Relaxed surfaces of Se7Ta16In (P4mm)

Miller indices refer to the conventional cell with roughly a = 6.8 Å, c = 9.9 Å. A slab's termination, or an adsorbate's site, needn't be the most stable one. Unless it was free, the lattice is the bulk crystal's, which may come from another functional.

A (001) slab (1 In, 7 Se and 16 Ta atoms), relaxed in RPBE with the first 12 atoms held:
24
Lattice="6.8178 0 0 0 6.8178 0 0 0 22.7174" pbc="T T F"
In 0 0 6.202
Se 3.409 3.409 6.647
Se 3.409 0 6.74
Se 0 3.409 6.74
Ta 1.713 1.713 7.945
Ta 5.105 1.713 7.945
Ta 1.713 5.105 7.945
Ta 5.105 5.105 7.945
Ta 0 0 9.548
Ta 3.409 3.409 9.547
Ta 3.409 0 9.587
Ta 0 3.409 9.587
Ta 1.704 1.704 11.126
Ta 5.114 1.704 11.126
Ta 1.704 5.114 11.126
Ta 5.114 5.114 11.126
Ta 0 0 12.736
Ta 3.409 0 12.749
Ta 0 3.409 12.749
Ta 3.409 3.409 12.765
Se 1.71 1.71 14.014
Se 5.107 1.71 14.014
Se 1.71 5.107 14.014
Se 5.107 5.107 14.014

A (001) slab with H added as an adsorbate (1 H, 1 In, 7 Se and 16 Ta atoms), relaxed in RPBE with the first 12 atoms held:
25
Lattice="6.8178 0 0 0 6.8178 0 0 0 22.7174" pbc="T T F"
Se 1.71 1.71 6.202
Se 5.108 1.71 6.202
Se 1.71 5.108 6.202
Se 5.108 5.108 6.202
Ta 0 0 7.479
Ta 3.409 0 7.465
Ta 0 3.409 7.465
Ta 3.409 3.409 7.451
Ta 1.703 1.703 9.089
Ta 5.114 1.703 9.089
Ta 1.703 5.114 9.089
Ta 5.114 5.114 9.089
Ta 3.408 0.001 10.62
Ta 0.001 3.408 10.62
Ta 0.008 0.008 10.684
Ta 3.411 3.411 10.677
Ta 5.086 1.718 12.276
Ta 1.718 5.086 12.276
Ta 5.107 5.107 12.25
Ta 1.704 1.704 12.353
Se 6.779 3.404 13.443
Se 3.404 6.779 13.443
Se 3.421 3.421 13.584
In 6.781 6.781 14.113
H 1.403 1.403 14.196

A (001) slab with H added as an adsorbate (1 H, 1 In, 7 Se and 16 Ta atoms), relaxed in RPBE with the first 12 atoms held:
25
Lattice="6.8178 0 0 0 6.8178 0 0 0 22.7174" pbc="T T F"
Se 1.71 1.71 6.202
Se 5.108 1.71 6.202
Se 1.71 5.108 6.202
Se 5.108 5.108 6.202
Ta 0 0 7.479
Ta 3.409 0 7.465
Ta 0 3.409 7.465
Ta 3.409 3.409 7.451
Ta 1.703 1.703 9.089
Ta 5.114 1.703 9.089
Ta 1.703 5.114 9.089
Ta 5.114 5.114 9.089
Ta 3.408 0 10.628
Ta 0 3.408 10.628
Ta 3.409 3.409 10.641
Ta 0 0 10.678
Ta 5.082 1.735 12.249
Ta 1.735 5.082 12.249
Ta 5.083 5.083 12.248
Ta 1.736 1.736 12.251
Se 6.816 3.411 13.485
Se 3.411 6.816 13.485
Se 3.411 3.411 13.556
In 0.001 0.001 13.907
H 6.807 6.807 15.645

A (001) slab (1 In, 7 Se and 16 Ta atoms), relaxed in RPBE with the first 12 atoms held:
24
Lattice="6.8178 0 0 0 6.8178 0 0 0 22.7174" pbc="T T F"
Se 1.71 1.71 6.202
Se 5.108 1.71 6.202
Se 1.71 5.108 6.202
Se 5.108 5.108 6.202
Ta 0 0 7.479
Ta 3.409 0 7.465
Ta 0 3.409 7.465
Ta 3.409 3.409 7.451
Ta 1.703 1.703 9.089
Ta 5.114 1.703 9.089
Ta 1.703 5.114 9.089
Ta 5.114 5.114 9.089
Ta 3.409 0 10.63
Ta 0 3.409 10.63
Ta 0 0 10.665
Ta 3.409 3.409 10.673
Ta 1.713 1.714 12.275
Ta 5.104 1.714 12.276
Ta 1.714 5.104 12.275
Ta 5.103 5.104 12.275
Se 3.409 0.001 13.479
Se 0 3.409 13.479
Se 3.409 3.409 13.576
In 6.817 0.001 14.004
